Relaxed structures: Pnma IrGe(001) on P63mc MgTe(11-20)

6 cells of IrGe(001) on 2 of MgTe(11-20), with [100] along [1-101]; the film is strained by +3.2% and −4.0% in the plane and +0.5% along its normal. The learned potential PET-MAD placed the film on the substrate, for up to three pairs of terminations. DFT then relaxed up to 6 Å on each side of the interface, with the rest of the substrate held and the rest of the film rigid, and the same atoms of each slab alone.

The interface (48 Ge, 48 Ir, 32 Mg and 32 Te atoms), relaxed in r2SCAN+rVV10:
160
Lattice="7.4361 7.8884 0 -7.4361 7.8884 0 0 0 43.2" pbc="T T F"
Te 0.86 6.428 7.174
Te -2.862 9.36 7.171
Te 4.574 9.36 7.171
Te 0.86 14.316 7.174
Mg -0.322 0.872 7.892
Mg -4.037 7.025 7.894
Mg 3.399 7.025 7.894
Mg -0.322 8.76 7.892
Te 0.951 2.617 9.628
Te -2.765 5.275 9.625
Mg 0.056 5.284 9.555
Te 4.671 5.275 9.625
Mg -3.665 10.497 9.557
Te 0.951 10.505 9.628
Mg 3.771 10.497 9.557
Mg 0.056 13.173 9.555
Mg 0.02 1.315 11.904
Mg -3.698 6.574 11.904
Te 0.947 6.574 11.904
Mg 3.738 6.574 11.904
Te -2.771 9.203 11.904
Mg 0.02 9.203 11.904
Te 4.665 9.203 11.904
Te 0.947 14.462 11.904
Te 0.947 2.63 14.181
Te -2.772 5.259 14.181
Mg 0.02 5.259 14.181
Te 4.665 5.259 14.181
Mg -3.698 10.518 14.181
Te 0.947 10.518 14.181
Mg 3.738 10.518 14.181
Mg 0.02 13.147 14.181
Mg 0.02 1.315 16.459
Mg -3.698 6.574 16.459
Te 0.947 6.574 16.459
Mg 3.738 6.574 16.459
Te -2.771 9.203 16.459
Mg 0.02 9.203 16.459
Te 4.665 9.203 16.459
Te 0.947 14.462 16.459
Te 4.711 5.152 18.622
Te 0.993 2.642 18.729
Te -2.732 5.268 18.673
Te 0.952 10.522 18.71
Mg 3.737 10.553 18.711
Mg 0.065 5.286 18.805
Mg -3.656 10.432 18.788
Mg 0.066 13.164 18.777
Mg 3.703 6.571 20.755
Te 4.782 9.058 20.814
Mg 0.085 1.236 20.936
Mg -3.743 6.55 20.958
Mg 0.068 9.141 20.967
Te -2.729 9.119 21.101
Te 0.961 14.411 21.137
Te 0.983 6.528 21.156
Te -2.273 4.7 22.393
Te -2.393 12.951 22.684
Te 1.544 10.67 22.776
Te 0.938 2.835 23.132
Mg 4.029 9.521 23.446
Mg -3.723 10.405 23.386
Mg 0.534 13.148 23.714
Mg -0.23 6.081 23.815
Ge -4.823 7.025 24.646
Ge 1.375 8.323 24.744
Ge 3.54 5.359 24.844
Ge -0.332 1.109 24.856
Ge -2.723 4.144 24.905
Ge -1.444 10.389 25.027
Ir -5.338 9.328 25.446
Ir -0.261 3.789 25.493
Ir 3.552 7.744 25.532
Ir 0.882 10.709 25.481
Ir -1.496 13.043 25.499
Ir -2.628 6.607 25.553
Ir -0.689 8.287 25.937
Ir 5.138 9.85 25.877
Ir 0.514 14.886 25.886
Ir 1.497 5.944 25.958
Ir -3.446 11.161 26.042
Ir 2.662 12.753 25.953
Ge 5.577 7.254 26.791
Ge -3.262 8.673 26.755
Ge 2.846 10.013 26.764
Ge 1.682 3.477 26.862
Ge -0.743 5.819 26.885
Ge 0.4 12.581 26.951
Ge -5.945 8.426 27.737
Ge -1.037 3.129 27.789
Ge -3.475 5.828 27.811
Ge 2.701 7.11 27.818
Ge 0.238 9.756 27.781
Ge -2.233 12.381 27.836
Ir 0.334 7.21 28.63
Ir 6.555 8.537 28.609
Ir -2.117 9.838 28.601
Ir 4.046 11.156 28.585
Ir 2.833 4.598 28.652
Ir 1.586 13.824 28.666
Ir 0.969 2.596 29.129
Ir 4.687 6.568 29.128
Ir -3.997 7.898 29.122
Ir 2.211 9.177 29.102
Ir -1.523 5.215 29.155
Ir -0.278 11.805 29.203
Ge 0.862 5.171 29.953
Ge -1.617 7.8 29.953
Ge 4.58 9.115 29.953
Ge -4.095 10.43 29.953
Ge 2.101 11.744 29.953
Ge -0.377 14.374 29.953
Ge -0.188 1.366 30.95
Ge -2.667 3.995 30.95
Ge 3.53 5.31 30.95
Ge -5.146 6.625 30.95
Ge 1.051 7.939 30.95
Ge -1.428 10.569 30.95
Ir -0.275 3.941 31.768
Ir -2.754 6.57 31.768
Ir 3.443 7.885 31.768
Ir -5.233 9.2 31.768
Ir 0.964 10.514 31.768
Ir -1.515 13.144 31.768
Ir 1.584 5.909 32.297
Ir -0.894 8.538 32.297
Ir 5.302 9.853 32.297
Ir -3.373 11.168 32.297
Ir 2.824 12.483 32.297
Ir 0.345 15.112 32.297
Ge 1.684 3.37 33.106
Ge -0.794 5.999 33.106
Ge 5.402 7.314 33.106
Ge -3.273 8.629 33.106
Ge 2.924 9.944 33.106
Ge 0.445 12.573 33.106
Ge -1.015 3.202 34.089
Ge -3.494 5.831 34.089
Ge 2.703 7.146 34.089
Ge -5.973 8.461 34.089
Ge 0.224 9.776 34.089
Ge -2.255 12.405 34.089
Ir 2.828 4.622 34.914
Ir 0.349 7.251 34.914
Ir 6.546 8.566 34.914
Ir -2.13 9.881 34.914
Ir 4.067 11.195 34.914
Ir 1.588 13.825 34.914
Ir 0.947 2.617 35.367
Ir -1.532 5.247 35.367
Ir 4.665 6.562 35.367
Ir -4.011 7.876 35.367
Ir 2.186 9.191 35.367
Ir -0.293 11.82 35.367
Ge 0.819 5.135 36.061
Ge -1.659 7.765 36.061
Ge 4.537 9.08 36.061
Ge -4.138 10.394 36.061
Ge 2.059 11.709 36.061
Ge -0.42 14.338 36.061

The strained slab of Pnma IrGe(001) alone (48 Ge and 48 Ir atoms), relaxed in r2SCAN+rVV10:
96
Lattice="7.4361 7.8884 0 -7.4361 7.8884 0 0 0 25.6" pbc="T T F"
Ge -4.898 6.921 7.127
Ge 1.27 8.243 7.132
Ge -0.193 1.253 7.44
Ge -2.736 4.044 7.364
Ge -1.405 10.48 7.375
Ge 3.486 5.324 7.456
Ir -0.344 3.928 8.005
Ir -2.651 6.489 7.971
Ir 3.536 7.808 7.983
Ir -5.278 9.258 8.016
Ir 0.935 10.589 7.991
Ir -1.549 13.077 8.025
Ir 1.397 6.072 8.343
Ir 2.624 12.635 8.347
Ir -0.767 8.325 8.446
Ir 5.23 9.834 8.45
Ir 0.501 14.863 8.442
Ir -3.408 11.076 8.475
Ge 1.658 3.465 9.237
Ge 5.536 7.299 9.228
Ge -3.217 8.567 9.193
Ge 2.887 9.909 9.23
Ge -0.789 5.916 9.361
Ge 0.4 12.53 9.355
Ge -3.505 5.775 10.219
Ge 2.724 7.11 10.212
Ge -5.944 8.442 10.245
Ge -1.019 3.156 10.282
Ge 0.232 9.731 10.254
Ge -2.262 12.363 10.296
Ir -2.148 9.826 11.032
Ir 4.043 11.151 11.025
Ir 2.807 4.589 11.052
Ir 0.357 7.205 11.096
Ir 6.552 8.515 11.061
Ir 1.578 13.785 11.096
Ir -3.975 7.842 11.542
Ir 0.963 2.603 11.58
Ir -1.539 5.24 11.601
Ir 4.672 6.554 11.574
Ir 2.216 9.167 11.555
Ir -0.28 11.791 11.605
Ge 0.864 5.166 12.402
Ge -1.615 7.795 12.402
Ge 4.582 9.11 12.402
Ge -4.093 10.425 12.402
Ge 2.103 11.74 12.402
Ge -0.375 14.369 12.402
Ge -0.186 1.361 13.398
Ge -2.665 3.99 13.398
Ge 3.532 5.305 13.398
Ge -5.144 6.62 13.398
Ge 1.053 7.935 13.398
Ge -1.426 10.564 13.398
Ir -0.273 3.936 14.217
Ir -2.752 6.565 14.217
Ir 3.445 7.88 14.217
Ir -5.231 9.195 14.217
Ir 0.966 10.509 14.217
Ir -1.513 13.139 14.217
Ir 1.586 5.904 14.745
Ir -0.892 8.534 14.745
Ir 5.304 9.848 14.745
Ir -3.371 11.163 14.745
Ir 2.826 12.478 14.745
Ir 0.347 15.107 14.745
Ge 1.686 3.365 15.554
Ge -0.793 5.995 15.554
Ge 5.404 7.309 15.554
Ge -3.271 8.624 15.554
Ge 2.925 9.939 15.554
Ge 0.447 12.568 15.554
Ge -1.013 3.197 16.537
Ge -3.492 5.827 16.537
Ge 2.705 7.141 16.537
Ge -5.971 8.456 16.537
Ge 0.226 9.771 16.537
Ge -2.253 12.4 16.537
Ir 2.83 4.617 17.362
Ir 0.351 7.246 17.362
Ir 6.548 8.561 17.362
Ir -2.128 9.876 17.362
Ir 4.069 11.191 17.362
Ir 1.59 13.82 17.362
Ir 0.949 2.612 17.816
Ir -1.53 5.242 17.816
Ir 4.667 6.557 17.816
Ir -4.009 7.871 17.816
Ir 2.188 9.186 17.816
Ir -0.291 11.816 17.816
Ge 0.821 5.131 18.509
Ge -1.657 7.76 18.509
Ge 4.539 9.075 18.509
Ge -4.136 10.389 18.509
Ge 2.06 11.704 18.509
Ge -0.418 14.334 18.509
